Relaxed surfaces of Ba6Ag2Zn (Fmmm)

Miller indices refer to the conventional cell with roughly a = 5.9 Å, b = 15.1 Å, c = 17.7 Å. A slab's termination, or an adsorbate's site, needn't be the most stable one. Unless it was free, the lattice is the bulk crystal's, which may come from another functional.

A (010) slab (4 Ag, 12 Ba and 2 Zn atoms), relaxed in r2SCAN+rVV10:
18
Lattice="5.7924 0 0 2.8962 8.7001 0 0 0 27.1879" pbc="T T F"
Ba 0 0 7.916
Ba 2.896 2.889 7.881
Ba 5.792 5.811 7.881
Zn 2.896 0 9.749
Ag 5.792 2.877 9.747
Ag 2.896 5.823 9.747
Ba 0 0 11.696
Ba 2.896 2.89 11.697
Ba 5.792 5.81 11.697
Ba 2.896 0 15.492
Ba 5.792 2.89 15.491
Ba 2.896 5.81 15.491
Zn 0 0 17.439
Ag 2.896 2.877 17.441
Ag 5.792 5.823 17.441
Ba 2.896 0 19.272
Ba 5.792 2.889 19.307
Ba 2.896 5.811 19.307

A (153) slab (10 Ag, 30 Ba and 5 Zn atoms), relaxed in r2SCAN+rVV10:
45
Lattice="12.2956 0 0 2.0629 12.736 0 0 0 26.1821" pbc="T T F"
Ba 4.081 5.338 7.905
Ba 12.308 5.306 7.941
Ba 8.199 5.351 7.923
Ba 12.301 0.215 8.435
Ba 4.076 0.16 8.511
Ba 8.194 0.219 8.458
Zn 2.075 2.781 8.739
Ag 6.109 2.804 8.722
Ag 10.251 2.815 8.731
Ba 4.097 8.857 10.306
Ba 8.195 8.857 10.31
Ba 12.294 8.85 10.254
Ag 2.024 6.048 10.598
Ag 6.166 6.083 10.621
Zn 10.256 6.069 10.607
Ba 4.094 3.38 11.206
Ba 8.197 3.378 11.204
Ba 12.301 3.362 11.202
Ba 4.108 12.196 12.696
Ba 8.211 12.183 12.685
Ba 12.317 12.178 12.702
Ag 2.078 9.449 13.11
Zn 6.156 9.439 13.091
Ag 10.234 9.428 13.072
Ba 4.101 6.694 13.497
Ba 8.204 6.682 13.486
Ba 12.291 6.7 13.48
Ba 2.052 2.764 14.978
Ba 6.155 2.762 14.976
Ba 10.243 2.78 14.98
Ag 4.083 0.058 15.561
Ag 8.225 0.093 15.584
Zn 12.288 0.073 15.575
Ba 4.117 10.02 15.872
Ba 8.214 10.02 15.876
Ba 12.313 10.027 15.928
Zn 8.174 3.36 17.443
Ag 4.14 3.338 17.461
Ag 12.294 3.326 17.451
Ba 2.055 5.922 17.724
Ba 10.244 5.926 17.747
Ba 6.173 5.981 17.671
Ba 10.237 0.835 18.241
Ba 2.05 0.79 18.259
Ba 6.168 0.803 18.277

A (021) slab (6 Ag, 18 Ba and 3 Zn atoms), relaxed in r2SCAN+rVV10:
27
Lattice="5.7924 0 0 2.8962 18.9733 0 0 0 28.5517" pbc="T T F"
Ba 5.792 1.835 7.791
Ba 5.792 18.099 9.109
Ag 2.896 2.305 9.678
Ba 2.896 15.558 10.202
Zn 5.792 0.081 10.71
Ba 5.792 3.534 11.336
Ba 5.792 12.821 11.322
Ag 5.792 16.229 11.941
Ba 2.896 0.708 12.599
Ba 2.896 10.214 12.554
Ag 2.896 13.633 13.058
Ba 5.792 7.609 13.736
Ba 2.896 17.09 13.677
Zn 5.792 10.994 14.276
Ba 5.792 14.38 14.816
Ba 2.896 4.899 14.875
Ag 2.896 8.356 15.494
Ba 5.792 2.307 15.953
Ba 2.896 11.775 15.998
Ag 5.792 5.76 16.611
Ba 5.792 9.168 17.23
Ba 5.792 18.455 17.216
Zn 2.896 2.935 17.842
Ba 2.896 6.431 18.35
Ag 5.792 0.711 18.873
Ba 5.792 3.89 19.442
Ba 2.896 1.18 20.761
